Relaxed structures: Fe3Ge2

Films of Fe3Ge2 with (10-11) faces were cut to different thicknesses. Each has the bulk's composition, and bare surfaces. The in-plane lattice was held at the bulk's, and all atoms relaxed.

Fe3Ge2 (R-3m), spin-polarized, relaxed in r2SCAN (doubtful):
{"group": "R-3m", "cell": {"a": 5.015, "c": 18.936}, "sites": [["Fe", "18h", 0.0053, 0.5027, 0.1079], ["Ge", "6c", 0, 0, 0.1138], ["Ge", "6c", 0, 0, 0.332]]}

The (10-11) surface of Fe3Ge2 (R-3m), 4.2 Å film, spin-polarized, relaxed in PBEsol:
10
Lattice="4.9385 0 0 -2.4693 6.2902 0 0 0 16.2174" pbc="T T F"
Ge 0 2.183 6.379
Fe 2.469 2.095 6.64
Ge 0 5.943 7.59
Fe -1.211 3.838 7.729
Fe 1.211 3.838 7.729
Fe 1.211 1.484 8.489
Fe 3.727 1.484 8.489
Ge 2.469 5.67 8.628
Fe 2.469 3.227 9.578
Ge 0 3.139 9.838

The (10-11) surface of Fe3Ge2 (R-3m), 4.2 Å film, spin-polarized, relaxed in r2SCAN (doubtful):
10
Lattice="5.0151 0 0 -2.5075 6.4755 0 0 0 16.2174" pbc="T T F"
Ge 0 2.283 6.282
Fe 2.508 1.895 6.452
Ge 0 6.07 7.501
Fe -1.257 3.9 7.753
Fe 1.257 3.9 7.753
Fe 1.257 1.579 8.464
Fe 3.758 1.579 8.464
Ge 2.508 5.884 8.716
Fe 2.508 3.584 9.766
Ge 0 3.196 9.936

The (10-11) surface of Fe3Ge2 (R-3m), 8.3 Å film, spin-polarized, relaxed in PBEsol:
20
Lattice="4.9385 0 0 -2.4693 6.2902 0 0 0 20.383" pbc="T T F"
Ge 0 2.157 6.446
Fe 2.469 2.064 6.647
Ge 0 5.988 7.371
Fe -1.225 3.868 7.717
Fe 1.225 3.868 7.717
Fe 1.242 1.503 8.568
Fe 3.697 1.503 8.568
Ge 2.469 5.695 8.697
Fe 2.469 3.438 9.726
Ge 0 3.345 9.775
Ge 2.469 1.009 10.608
Fe 0 0.917 10.657
Ge 2.469 4.95 11.686
Fe 1.228 2.852 11.815
Fe 3.711 2.852 11.815
Fe 1.245 0.486 12.666
Fe 3.694 0.486 12.666
Ge 0 4.657 13.012
Fe 0 2.29 13.736
Ge 2.469 2.197 13.937

The (10-11) surface of Fe3Ge2 (R-3m), 8.3 Å film, spin-polarized, relaxed in r2SCAN (doubtful):
20
Lattice="5.0151 0 0 -2.5075 6.4755 0 0 0 20.383" pbc="T T F"
Ge 0 2.228 6.26
Fe 2.508 1.898 6.425
Ge 0 6.079 7.269
Fe -1.258 3.921 7.65
Fe 1.258 3.921 7.65
Fe 1.27 1.546 8.481
Fe 3.745 1.546 8.481
Ge 2.508 5.864 8.625
Ge 0 3.429 9.775
Fe 2.508 3.538 9.753
Fe 0 0.944 10.63
Ge 2.508 1.054 10.608
Ge 2.508 5.094 11.758
Fe 1.237 2.936 11.902
Fe 3.778 2.936 11.902
Fe 1.249 0.561 12.733
Fe 3.766 0.561 12.733
Ge 0 4.879 13.114
Fe 0 2.584 13.958
Ge 2.508 2.254 14.123

The (10-11) surface of Fe3Ge2 (R-3m), 12.5 Å film, spin-polarized, relaxed in PBEsol:
30
Lattice="4.9385 0 0 -2.4693 6.2902 0 0 0 24.5485" pbc="T T F"
Ge 0 2.162 6.444
Fe 2.469 2.058 6.645
Ge 0 5.986 7.355
Fe -1.228 3.872 7.704
Fe 1.228 3.872 7.704
Fe 1.245 1.502 8.57
Fe 3.693 1.502 8.57
Ge 2.469 5.705 8.682
Fe 2.469 3.435 9.713
Ge 0 3.346 9.755
Ge 2.469 1.064 10.649
Fe 0 0.959 10.66
Ge 2.469 4.996 11.559
Fe 1.215 2.9 11.843
Fe 3.724 2.9 11.843
Fe 1.215 0.486 12.705
Fe 3.724 0.486 12.705
Ge 0 4.68 12.99
Ge 2.469 2.322 13.9
Fe 0 2.427 13.889
Ge 0 0.04 14.794
Fe 0 6.242 14.835
Ge 0 3.971 15.867
Fe 1.245 1.884 15.978
Fe 3.693 1.884 15.978
Fe -1.241 5.804 16.844
Fe 1.241 5.804 16.844
Ge 2.469 3.691 17.193
Fe 2.469 1.328 17.904
Ge 0 1.224 18.105

The (10-11) surface of Fe3Ge2 (R-3m), 12.5 Å film, spin-polarized, relaxed in r2SCAN (doubtful):
30
Lattice="5.0151 0 0 -2.5075 6.4755 0 0 0 24.5485" pbc="T T F"
Ge 0 2.213 6.227
Fe 2.508 1.884 6.408
Ge 0 6.06 7.263
Fe -1.258 3.905 7.605
Fe 1.258 3.905 7.605
Fe 1.27 1.514 8.454
Fe 3.745 1.514 8.454
Ge 2.508 5.844 8.604
Ge 0 3.39 9.703
Fe 2.508 3.5 9.7
Fe 0 0.973 10.623
Ge 2.508 1.078 10.603
Ge 2.508 5.124 11.546
Fe 1.237 2.981 11.843
Fe 3.778 2.981 11.843
Fe 1.237 0.504 12.705
Fe 3.778 0.504 12.705
Ge 0 4.838 13.002
Ge 2.508 2.408 13.945
Fe 0 2.513 13.925
Ge 0 0.096 14.845
Fe 0 6.461 14.848
Ge 0 4.117 15.945
Fe 1.27 1.972 16.095
Fe 3.745 1.972 16.095
Fe -1.25 6.057 16.943
Fe 1.25 6.057 16.943
Ge 2.508 3.902 17.286
Fe 2.508 1.602 18.14
Ge 0 1.273 18.321

The (10-11) surface of Fe3Ge2 (R-3m), 16.7 Å film, spin-polarized, relaxed in PBEsol:
40
Lattice="4.9385 0 0 -2.4693 6.2902 0 0 0 28.714" pbc="T T F"
Ge 0 2.157 6.446
Fe 2.469 2.057 6.646
Ge 0 5.984 7.351
Fe -1.229 3.87 7.704
Fe 1.229 3.87 7.704
Fe 1.244 1.5 8.569
Fe 3.695 1.5 8.569
Ge 2.469 5.703 8.68
Fe 2.469 3.437 9.711
Ge 0 3.346 9.752
Ge 2.469 1.071 10.649
Fe 0 0.96 10.657
Ge 2.469 4.999 11.556
Fe 1.212 2.905 11.839
Fe 3.726 2.905 11.839
Fe 1.214 0.488 12.707
Fe 3.725 0.488 12.707
Ge 0 4.697 12.971
Ge 2.469 2.325 13.886
Fe 0 2.428 13.881
Ge 0 0.093 14.828
Fe 0 6.281 14.833
Ge 0 4.011 15.743
Fe 1.256 1.93 16.007
Fe 3.683 1.93 16.007
Fe -1.212 5.803 16.875
Fe 1.212 5.803 16.875
Ge 2.469 3.71 17.158
Ge 0 1.347 18.065
Fe 2.469 1.459 18.057
Fe 2.469 5.271 19.003
Ge 0 5.362 18.962
Ge 2.469 3.005 20.034
Fe 1.225 0.918 20.145
Fe 3.713 0.918 20.145
Fe -1.229 4.838 21.01
Fe 1.229 4.838 21.01
Ge 0 2.724 21.363
Fe 0 0.361 22.068
Ge 2.469 0.261 22.268

The (10-11) surface of Fe3Ge2 (R-3m), 16.7 Å film, spin-polarized, relaxed in r2SCAN (doubtful):
40
Lattice="5.0151 0 0 -2.5075 6.4755 0 0 0 28.714" pbc="T T F"
Ge 0 2.197 6.191
Fe 2.508 1.868 6.373
Ge 0 6.045 7.227
Fe -1.258 3.888 7.571
Fe 1.258 3.888 7.571
Fe 1.27 1.499 8.42
Fe 3.745 1.499 8.42
Ge 2.508 5.83 8.569
Ge 0 3.377 9.664
Fe 2.508 3.489 9.671
Fe 0 0.96 10.598
Ge 2.508 1.06 10.568
Ge 2.508 5.108 11.516
Fe 1.232 2.961 11.8
Fe 3.783 2.961 11.8
Fe 1.239 0.479 12.677
Fe 3.776 0.479 12.677
Ge 0 4.826 12.958
Ge 2.508 2.378 13.88
Fe 0 2.493 13.88
Ge 0 0.111 14.834
Fe 0 6.472 14.834
Ge 0 4.139 15.756
Fe 1.268 2.01 16.037
Fe 3.747 2.01 16.037
Fe -1.232 6.004 16.914
Fe 1.232 6.004 16.914
Ge 2.508 3.856 17.198
Ge 0 1.43 18.146
Fe 2.508 1.529 18.116
Fe 2.508 5.475 19.043
Ge 0 5.588 19.05
Ge 2.508 3.135 20.145
Fe 1.238 0.991 20.294
Fe 3.777 0.991 20.294
Fe -1.258 5.077 21.143
Fe 1.258 5.077 21.143
Ge 0 2.92 21.487
Fe 0 0.622 22.341
Ge 2.508 0.292 22.523
